Relaxed structures from a DFT study of Ru(C6H6)(chd) adsorbed on Ru(0001) precovered with 5.0 O per nm²

They can include metastable forms and reference structures, such as a clean host or a free molecule. Learned potentials proposed many of the starting structures, and made any amorphous part.

A slab (C12H14O8Ru101), relaxed in rev-vdW-DF2 with the first 50 atoms held:
135
Lattice="13.5531 0 0 -6.7765 11.7373 0 0 0 27.5" pbc="T T F"
Ru 0 1.565 6
Ru 2.711 1.565 6
Ru 5.421 1.565 6
Ru 8.132 1.565 6
Ru 10.842 1.565 6
Ru -1.355 3.912 6
Ru 1.355 3.912 6
Ru 4.066 3.912 6
Ru 6.777 3.912 6
Ru 9.487 3.912 6
Ru -2.711 6.26 6
Ru 0 6.26 6
Ru 2.711 6.26 6
Ru 5.421 6.26 6
Ru 8.132 6.26 6
Ru -4.066 8.607 6
Ru -1.355 8.607 6
Ru 1.355 8.607 6
Ru 4.066 8.607 6
Ru 6.776 8.607 6
Ru -5.421 10.955 6
Ru -2.711 10.955 6
Ru 0 10.955 6
Ru 2.711 10.955 6
Ru 5.421 10.955 6
Ru 1.355 0.782 8.138
Ru 4.066 0.782 8.138
Ru 6.777 0.782 8.138
Ru 9.487 0.782 8.138
Ru 12.198 0.782 8.138
Ru 0 3.13 8.138
Ru 2.711 3.13 8.138
Ru 5.421 3.13 8.138
Ru 8.132 3.13 8.138
Ru 10.843 3.13 8.138
Ru -1.355 5.477 8.138
Ru 1.355 5.477 8.138
Ru 4.066 5.477 8.138
Ru 6.777 5.477 8.138
Ru 9.487 5.477 8.138
Ru -2.711 7.825 8.138
Ru 0 7.825 8.138
Ru 2.711 7.825 8.138
Ru 5.421 7.825 8.138
Ru 8.132 7.825 8.138
Ru -4.066 10.172 8.138
Ru -1.355 10.172 8.138
Ru 1.355 10.172 8.138
Ru 4.066 10.172 8.138
Ru 6.777 10.172 8.138
Ru -1.357 3.919 10.244
Ru 4.074 3.902 10.241
Ru -0.005 6.259 10.248
Ru 0.003 1.572 10.293
Ru 2.713 1.58 10.297
Ru 5.421 1.591 10.296
Ru 8.148 1.573 10.285
Ru 10.833 1.571 10.3
Ru 1.363 3.906 10.303
Ru 6.768 3.913 10.256
Ru 9.488 3.907 10.299
Ru -2.684 6.256 10.291
Ru 2.714 6.25 10.281
Ru 5.422 6.25 10.283
Ru 8.124 6.258 10.275
Ru -4.073 8.623 10.302
Ru -1.347 8.612 10.295
Ru 1.345 8.616 10.287
Ru 4.076 8.623 10.279
Ru 6.783 8.616 10.294
Ru -5.414 10.938 10.258
Ru -2.715 10.944 10.251
Ru 0.008 10.936 10.291
Ru 2.721 10.942 10.255
Ru 5.418 10.942 10.266
Ru 6.771 0.803 12.313
Ru 2.776 7.813 12.32
Ru 5.391 7.773 12.327
Ru 4.108 0.826 12.363
Ru 12.191 0.804 12.374
Ru 1.363 0.885 12.406
Ru 9.458 0.873 12.4
Ru 0.061 3.054 12.397
Ru 2.638 3.104 12.405
Ru 5.409 3.08 12.442
Ru 8.21 3.08 12.395
Ru 10.791 3.077 12.395
Ru -1.348 5.471 12.397
Ru 1.389 5.497 12.371
Ru 6.771 5.528 12.37
Ru 9.503 5.501 12.361
Ru 4.023 5.574 12.401
Ru -2.721 7.82 12.367
Ru 8.101 7.809 12.425
Ru 0.015 7.909 12.396
Ru -1.262 10.146 12.391
Ru 1.281 10.133 12.402
Ru 4.077 10.128 12.443
Ru -4.069 10.177 12.405
Ru 6.772 10.165 12.433
O -1.35 3.799 13.601
O 6.854 3.94 13.581
O 3.974 3.974 13.594
O 0.065 6.327 13.607
O -5.404 11.048 13.627
O -2.595 10.993 13.592
O 2.611 10.991 13.575
O 5.411 11.004 13.649
C 9.135 5.747 14.617
C 8.051 6.734 14.641
C -3.056 6.237 14.683
C -2.762 7.666 14.713
C 8.325 8.159 14.716
H 7.035 6.385 14.837
H 8.91 4.708 14.864
H -2.245 5.53 14.856
H -1.748 7.969 14.98
C -3.862 8.582 14.977
H 7.513 8.84 14.974
H -3.651 9.634 15.169
Ru 9.407 7.091 16.45
H -1.814 6.367 17.873
H 6.975 6.832 17.877
C -2.884 6.48 18.076
C 8.047 6.736 18.076
H 10.3 4.375 18.246
H 7.996 4.6 18.26
C -3.361 7.814 18.297
C 8.773 7.955 18.299
H -2.707 8.689 18.318
H 8.302 8.94 18.323
C 10.006 5.3 18.763
C 8.47 5.453 18.768
H 10.397 5.212 19.793
H 8.076 5.45 19.802

A slab (C12H14O8Ru101), relaxed in rev-vdW-DF2 with the first 50 atoms held:
135
Lattice="13.5531 0 0 -6.7765 11.7373 0 0 0 27.5" pbc="T T F"
Ru 0 1.565 6
Ru 2.711 1.565 6
Ru 5.421 1.565 6
Ru 8.132 1.565 6
Ru 10.842 1.565 6
Ru -1.355 3.912 6
Ru 1.355 3.912 6
Ru 4.066 3.912 6
Ru 6.777 3.912 6
Ru 9.487 3.912 6
Ru -2.711 6.26 6
Ru 0 6.26 6
Ru 2.711 6.26 6
Ru 5.421 6.26 6
Ru 8.132 6.26 6
Ru -4.066 8.607 6
Ru -1.355 8.607 6
Ru 1.355 8.607 6
Ru 4.066 8.607 6
Ru 6.776 8.607 6
Ru -5.421 10.955 6
Ru -2.711 10.955 6
Ru 0 10.955 6
Ru 2.711 10.955 6
Ru 5.421 10.955 6
Ru 1.355 0.782 8.138
Ru 4.066 0.782 8.138
Ru 6.777 0.782 8.138
Ru 9.487 0.782 8.138
Ru 12.198 0.782 8.138
Ru 0 3.13 8.138
Ru 2.711 3.13 8.138
Ru 5.421 3.13 8.138
Ru 8.132 3.13 8.138
Ru 10.843 3.13 8.138
Ru -1.355 5.477 8.138
Ru 1.355 5.477 8.138
Ru 4.066 5.477 8.138
Ru 6.777 5.477 8.138
Ru 9.487 5.477 8.138
Ru -2.711 7.825 8.138
Ru 0 7.825 8.138
Ru 2.711 7.825 8.138
Ru 5.421 7.825 8.138
Ru 8.132 7.825 8.138
Ru -4.066 10.172 8.138
Ru -1.355 10.172 8.138
Ru 1.355 10.172 8.138
Ru 4.066 10.172 8.138
Ru 6.777 10.172 8.138
Ru -1.358 3.921 10.247
Ru 4.073 3.901 10.246
Ru -0.006 6.258 10.245
Ru 4.074 8.619 10.243
Ru -5.41 10.947 10.245
Ru 0.007 1.573 10.283
Ru 2.705 1.574 10.297
Ru 5.417 1.591 10.296
Ru 8.153 1.57 10.29
Ru 10.827 1.575 10.291
Ru 1.359 3.905 10.302
Ru 6.769 3.908 10.256
Ru 9.489 3.906 10.3
Ru -2.684 6.255 10.292
Ru 2.71 6.261 10.284
Ru 5.428 6.262 10.293
Ru 8.122 6.253 10.269
Ru -4.074 8.626 10.308
Ru -1.349 8.613 10.297
Ru 1.353 8.613 10.302
Ru 6.775 8.599 10.286
Ru -2.719 10.943 10.252
Ru 0.003 10.94 10.29
Ru 5.408 10.932 10.303
Ru 2.727 10.953 10.253
Ru 6.772 0.804 12.312
Ru 12.183 0.76 12.314
Ru 4.103 0.821 12.367
Ru 1.32 0.876 12.403
Ru 9.485 0.866 12.405
Ru 0.069 3.059 12.401
Ru 2.636 3.095 12.406
Ru 5.404 3.072 12.446
Ru 8.207 3.076 12.396
Ru 10.785 3.08 12.398
Ru -1.348 5.472 12.401
Ru 1.384 5.514 12.369
Ru 4.022 5.488 12.37
Ru 6.767 5.537 12.373
Ru 9.504 5.501 12.36
Ru -2.722 7.821 12.37
Ru 2.725 7.783 12.38
Ru 5.445 7.786 12.378
Ru 8.099 7.794 12.422
Ru 0.024 7.907 12.397
Ru -1.268 10.146 12.397
Ru -4.071 10.184 12.409
Ru 1.27 10.151 12.404
Ru 6.762 10.184 12.358
Ru 4.123 10.178 12.455
O -1.348 3.795 13.594
O 3.972 3.933 13.621
O 6.853 3.938 13.578
O 0.056 6.331 13.621
O 4.094 8.518 13.645
O -5.5 11.034 13.621
O -2.6 10.999 13.603
O 2.633 11.004 13.577
C 9.153 5.757 14.62
C 8.059 6.733 14.636
C -3.044 6.264 14.692
C -2.766 7.695 14.714
C 8.315 8.162 14.707
H 7.046 6.375 14.829
H 8.939 4.717 14.87
H -2.225 5.566 14.868
H -1.756 8.01 14.985
C -3.877 8.6 14.972
H 7.494 8.834 14.959
H -3.678 9.654 15.164
Ru 9.393 7.116 16.45
H 6.94 6.888 17.839
H -1.851 6.4 17.922
C -2.924 6.522 18.105
C 8.008 6.79 18.059
H 10.251 4.42 18.311
H 7.949 4.656 18.262
C -3.398 7.861 18.299
C 8.736 8.008 18.275
H -2.741 8.734 18.316
H 8.27 8.995 18.278
C 9.948 5.358 18.802
C 8.414 5.513 18.773
H 10.318 5.291 19.842
H 7.997 5.521 19.797

A slab (C12H14O8Ru101), relaxed in rev-vdW-DF2 with the first 50 atoms held:
135
Lattice="13.5531 0 0 -6.7765 11.7373 0 0 0 27.5" pbc="T T F"
Ru 0 1.565 6
Ru 2.711 1.565 6
Ru 5.421 1.565 6
Ru 8.132 1.565 6
Ru 10.842 1.565 6
Ru -1.355 3.912 6
Ru 1.355 3.912 6
Ru 4.066 3.912 6
Ru 6.777 3.912 6
Ru 9.487 3.912 6
Ru -2.711 6.26 6
Ru 0 6.26 6
Ru 2.711 6.26 6
Ru 5.421 6.26 6
Ru 8.132 6.26 6
Ru -4.066 8.607 6
Ru -1.355 8.607 6
Ru 1.355 8.607 6
Ru 4.066 8.607 6
Ru 6.776 8.607 6
Ru -5.421 10.955 6
Ru -2.711 10.955 6
Ru 0 10.955 6
Ru 2.711 10.955 6
Ru 5.421 10.955 6
Ru 1.355 0.782 8.138
Ru 4.066 0.782 8.138
Ru 6.777 0.782 8.138
Ru 9.487 0.782 8.138
Ru 12.198 0.782 8.138
Ru 0 3.13 8.138
Ru 2.711 3.13 8.138
Ru 5.421 3.13 8.138
Ru 8.132 3.13 8.138
Ru 10.843 3.13 8.138
Ru -1.355 5.477 8.138
Ru 1.355 5.477 8.138
Ru 4.066 5.477 8.138
Ru 6.777 5.477 8.138
Ru 9.487 5.477 8.138
Ru -2.711 7.825 8.138
Ru 0 7.825 8.138
Ru 2.711 7.825 8.138
Ru 5.421 7.825 8.138
Ru 8.132 7.825 8.138
Ru -4.066 10.172 8.138
Ru -1.355 10.172 8.138
Ru 1.355 10.172 8.138
Ru 4.066 10.172 8.138
Ru 6.777 10.172 8.138
Ru -1.357 3.921 10.246
Ru 4.073 3.901 10.246
Ru -0.006 6.258 10.244
Ru 4.074 8.619 10.243
Ru -5.41 10.947 10.246
Ru 0.007 1.573 10.283
Ru 2.706 1.574 10.298
Ru 5.417 1.591 10.296
Ru 8.153 1.57 10.29
Ru 10.827 1.575 10.291
Ru 1.359 3.905 10.302
Ru 6.769 3.908 10.256
Ru 9.489 3.906 10.3
Ru -2.683 6.255 10.291
Ru 2.71 6.26 10.284
Ru 5.428 6.262 10.293
Ru 8.123 6.253 10.269
Ru -4.074 8.626 10.308
Ru -1.348 8.614 10.296
Ru 1.354 8.613 10.302
Ru 6.775 8.599 10.288
Ru -2.719 10.942 10.252
Ru 0.003 10.94 10.29
Ru 5.409 10.932 10.304
Ru 2.727 10.953 10.253
Ru 6.773 0.804 12.312
Ru 12.184 0.76 12.314
Ru 4.104 0.821 12.368
Ru 1.321 0.875 12.403
Ru 9.486 0.866 12.406
Ru 0.07 3.058 12.401
Ru 2.637 3.095 12.406
Ru 5.405 3.072 12.447
Ru 8.208 3.076 12.396
Ru 10.786 3.08 12.397
Ru -1.346 5.472 12.399
Ru 1.385 5.514 12.369
Ru 4.022 5.488 12.37
Ru 6.768 5.537 12.374
Ru 9.505 5.501 12.358
Ru -2.721 7.821 12.368
Ru 2.726 7.783 12.38
Ru 5.446 7.785 12.38
Ru 8.1 7.793 12.424
Ru 0.025 7.907 12.396
Ru -1.267 10.146 12.397
Ru -4.071 10.184 12.41
Ru 1.271 10.151 12.404
Ru 6.763 10.184 12.359
Ru 4.123 10.178 12.455
O -1.347 3.794 13.594
O 3.973 3.933 13.62
O 6.854 3.939 13.579
O 0.057 6.331 13.621
O 4.094 8.517 13.645
O -5.499 11.034 13.622
O -2.6 10.998 13.602
O 2.633 11.004 13.577
C 9.174 5.757 14.62
C 8.074 6.726 14.647
C -3.026 6.272 14.68
C -2.757 7.706 14.708
C 8.32 8.155 14.718
H 7.064 6.36 14.842
H 8.968 4.715 14.87
H -2.201 5.582 14.852
H -1.749 8.028 14.974
C -3.874 8.602 14.975
H 7.496 8.821 14.973
H -3.681 9.658 15.167
Ru 9.435 7.109 16.451
H -1.749 6.444 17.836
H 7.031 6.804 17.922
C -2.818 6.534 18.058
C 8.109 6.734 18.103
H 10.413 4.423 18.235
H 8.106 4.597 18.303
C -3.32 7.859 18.282
C 8.811 7.968 18.305
H -2.685 8.748 18.287
H 8.319 8.943 18.333
C 10.111 5.342 18.759
C 8.573 5.464 18.795
H -3.027 5.262 19.781
H 8.202 5.462 19.836

A slab (C12H14O8Ru101), relaxed in rev-vdW-DF2 with the first 50 atoms held:
135
Lattice="13.5531 0 0 -6.7765 11.7373 0 0 0 27.5" pbc="T T F"
Ru 0 1.565 6
Ru 2.711 1.565 6
Ru 5.421 1.565 6
Ru 8.132 1.565 6
Ru 10.842 1.565 6
Ru -1.355 3.912 6
Ru 1.355 3.912 6
Ru 4.066 3.912 6
Ru 6.777 3.912 6
Ru 9.487 3.912 6
Ru -2.711 6.26 6
Ru 0 6.26 6
Ru 2.711 6.26 6
Ru 5.421 6.26 6
Ru 8.132 6.26 6
Ru -4.066 8.607 6
Ru -1.355 8.607 6
Ru 1.355 8.607 6
Ru 4.066 8.607 6
Ru 6.776 8.607 6
Ru -5.421 10.955 6
Ru -2.711 10.955 6
Ru 0 10.955 6
Ru 2.711 10.955 6
Ru 5.421 10.955 6
Ru 1.355 0.782 8.138
Ru 4.066 0.782 8.138
Ru 6.777 0.782 8.138
Ru 9.487 0.782 8.138
Ru 12.198 0.782 8.138
Ru 0 3.13 8.138
Ru 2.711 3.13 8.138
Ru 5.421 3.13 8.138
Ru 8.132 3.13 8.138
Ru 10.843 3.13 8.138
Ru -1.355 5.477 8.138
Ru 1.355 5.477 8.138
Ru 4.066 5.477 8.138
Ru 6.777 5.477 8.138
Ru 9.487 5.477 8.138
Ru -2.711 7.825 8.138
Ru 0 7.825 8.138
Ru 2.711 7.825 8.138
Ru 5.421 7.825 8.138
Ru 8.132 7.825 8.138
Ru -4.066 10.172 8.138
Ru -1.355 10.172 8.138
Ru 1.355 10.172 8.138
Ru 4.066 10.172 8.138
Ru 6.777 10.172 8.138
Ru -1.358 3.919 10.244
Ru 4.074 3.903 10.241
Ru -0.006 6.258 10.248
Ru 0.003 1.571 10.292
Ru 2.713 1.58 10.296
Ru 5.421 1.591 10.295
Ru 8.148 1.573 10.285
Ru 10.833 1.571 10.3
Ru 1.363 3.907 10.303
Ru 6.768 3.913 10.257
Ru 9.489 3.908 10.301
Ru -2.685 6.256 10.292
Ru 2.714 6.25 10.281
Ru 5.422 6.25 10.283
Ru 8.125 6.258 10.276
Ru -4.074 8.623 10.3
Ru -1.347 8.612 10.294
Ru 1.345 8.616 10.287
Ru 4.075 8.623 10.279
Ru 6.783 8.616 10.294
Ru -5.413 10.938 10.258
Ru -2.715 10.944 10.251
Ru 0.008 10.936 10.291
Ru 2.72 10.942 10.255
Ru 5.418 10.942 10.266
Ru 6.77 0.803 12.313
Ru 2.776 7.813 12.321
Ru 5.391 7.773 12.326
Ru 4.108 0.827 12.362
Ru 12.19 0.804 12.374
Ru 1.363 0.885 12.405
Ru 9.458 0.872 12.4
Ru 0.062 3.054 12.397
Ru 2.637 3.104 12.405
Ru 5.407 3.079 12.441
Ru 8.21 3.079 12.395
Ru 10.791 3.075 12.396
Ru -1.349 5.471 12.398
Ru 1.389 5.496 12.371
Ru 6.771 5.528 12.37
Ru 9.503 5.5 12.37
Ru 4.023 5.574 12.401
Ru -2.72 7.819 12.366
Ru 8.101 7.811 12.426
Ru 0.015 7.909 12.396
Ru -1.262 10.146 12.391
Ru 1.281 10.133 12.402
Ru 4.077 10.128 12.443
Ru -4.068 10.177 12.405
Ru 6.771 10.165 12.433
O -1.348 3.797 13.6
O 6.85 3.938 13.579
O 3.973 3.974 13.594
O 0.064 6.326 13.605
O -5.403 11.048 13.626
O -2.594 10.995 13.592
O 2.611 10.991 13.576
O 5.411 11.004 13.649
C 9.069 5.741 14.62
C 8.026 6.772 14.642
C -3.103 6.171 14.678
C -2.748 7.588 14.702
C 8.361 8.184 14.708
H 6.998 6.465 14.845
H 8.799 4.713 14.865
H -2.323 5.431 14.86
H -1.722 7.847 14.97
C -3.808 8.551 14.959
H 7.581 8.902 14.964
H -3.552 9.594 15.145
Ru 9.396 7.085 16.445
H -1.86 6.292 17.892
H 6.948 6.921 17.854
C -2.927 6.444 18.087
C 8.015 6.79 18.063
H 10.188 4.354 18.281
H 7.893 4.658 18.256
C -3.359 7.796 18.292
C 8.78 7.985 18.281
H -2.676 8.648 18.31
H 8.343 8.986 18.295
C 9.917 5.296 18.782
C 8.387 5.498 18.768
H 10.294 5.211 19.818
H 7.98 5.513 19.795

A slab (C12H14O8Ru101), relaxed in rev-vdW-DF2 with the first 50 atoms held:
135
Lattice="13.5531 0 0 -6.7765 11.7373 0 0 0 27.5" pbc="T T F"
Ru 0 1.565 6
Ru 2.711 1.565 6
Ru 5.421 1.565 6
Ru 8.132 1.565 6
Ru 10.842 1.565 6
Ru -1.355 3.912 6
Ru 1.355 3.912 6
Ru 4.066 3.912 6
Ru 6.777 3.912 6
Ru 9.487 3.912 6
Ru -2.711 6.26 6
Ru 0 6.26 6
Ru 2.711 6.26 6
Ru 5.421 6.26 6
Ru 8.132 6.26 6
Ru -4.066 8.607 6
Ru -1.355 8.607 6
Ru 1.355 8.607 6
Ru 4.066 8.607 6
Ru 6.776 8.607 6
Ru -5.421 10.955 6
Ru -2.711 10.955 6
Ru 0 10.955 6
Ru 2.711 10.955 6
Ru 5.421 10.955 6
Ru 1.355 0.782 8.138
Ru 4.066 0.782 8.138
Ru 6.777 0.782 8.138
Ru 9.487 0.782 8.138
Ru 12.198 0.782 8.138
Ru 0 3.13 8.138
Ru 2.711 3.13 8.138
Ru 5.421 3.13 8.138
Ru 8.132 3.13 8.138
Ru 10.843 3.13 8.138
Ru -1.355 5.477 8.138
Ru 1.355 5.477 8.138
Ru 4.066 5.477 8.138
Ru 6.777 5.477 8.138
Ru 9.487 5.477 8.138
Ru -2.711 7.825 8.138
Ru 0 7.825 8.138
Ru 2.711 7.825 8.138
Ru 5.421 7.825 8.138
Ru 8.132 7.825 8.138
Ru -4.066 10.172 8.138
Ru -1.355 10.172 8.138
Ru 1.355 10.172 8.138
Ru 4.066 10.172 8.138
Ru 6.777 10.172 8.138
Ru 0.006 1.561 10.239
Ru 8.145 6.253 10.25
Ru -2.715 10.959 10.235
Ru 2.717 1.543 10.307
Ru 5.42 1.549 10.266
Ru 10.849 1.542 10.294
Ru 8.129 1.557 10.255
Ru -1.333 3.921 10.289
Ru 1.343 3.924 10.295
Ru 4.077 3.921 10.281
Ru 6.774 3.917 10.298
Ru 9.484 3.934 10.299
Ru -2.714 6.249 10.256
Ru 0.003 6.243 10.29
Ru 2.708 6.276 10.255
Ru 5.426 6.253 10.303
Ru -4.067 8.611 10.306
Ru -1.36 8.618 10.282
Ru 1.379 8.597 10.281
Ru 4.056 8.603 10.255
Ru 6.784 8.596 10.293
Ru -5.406 10.957 10.296
Ru -0.01 10.974 10.304
Ru 2.725 10.961 10.284
Ru 5.419 10.959 10.304
Ru 2.725 3.11 12.314
Ru 10.842 3.146 12.314
Ru 0.022 7.887 12.319
Ru 1.302 10.147 12.326
Ru 9.576 0.744 12.405
Ru 12.125 0.745 12.398
Ru 1.39 0.776 12.377
Ru 4.023 0.796 12.442
Ru 6.797 0.774 12.44
Ru 0.008 3.224 12.395
Ru 5.399 3.217 12.406
Ru 8.171 3.165 12.373
Ru -1.272 5.433 12.409
Ru 1.294 5.434 12.407
Ru 4.138 5.411 12.403
Ru 6.702 5.435 12.397
Ru 9.489 5.418 12.442
Ru -2.678 7.842 12.376
Ru 5.437 7.835 12.364
Ru 2.669 7.852 12.449
Ru 8.112 7.892 12.402
Ru -4.108 10.119 12.396
Ru -1.275 10.096 12.403
Ru 6.84 10.139 12.383
Ru 4.065 10.253 12.4
O -0.03 1.596 13.548
O 8.253 1.599 13.604
O 5.403 1.657 13.625
O 2.713 6.156 13.585
O -2.622 6.28 13.602
O 8.043 6.271 13.591
O 4.12 8.676 13.613
O -2.68 10.837 13.592
H 5.565 10.292 14.973
C 6.624 10.076 15.125
H 6.318 7.91 15.19
C 7.041 8.716 15.328
H 0.401 0.431 15.457
C -6.035 11.135 15.504
C 8.377 8.415 15.707
H 8.695 7.38 15.825
C -4.679 10.839 15.835
C -4.274 9.489 15.971
H -3.978 11.644 16.057
H -3.259 9.266 16.302
Ru 7.461 9.796 17.224
H 4.909 8.796 18.045
C 5.852 9.087 18.519
H 5.329 11.251 18.462
C 6.069 10.488 18.713
H 6.401 7.079 19.045
C -6.154 10.843 19.089
H 0.936 0.15 19.158
C -5.251 9.731 19.208
H -4.187 9.976 19.306
C 6.425 8.08 19.502
H 8.563 7.648 19.645
C 7.864 8.458 19.905
H 5.771 8.029 20.392
H 7.942 8.593 21
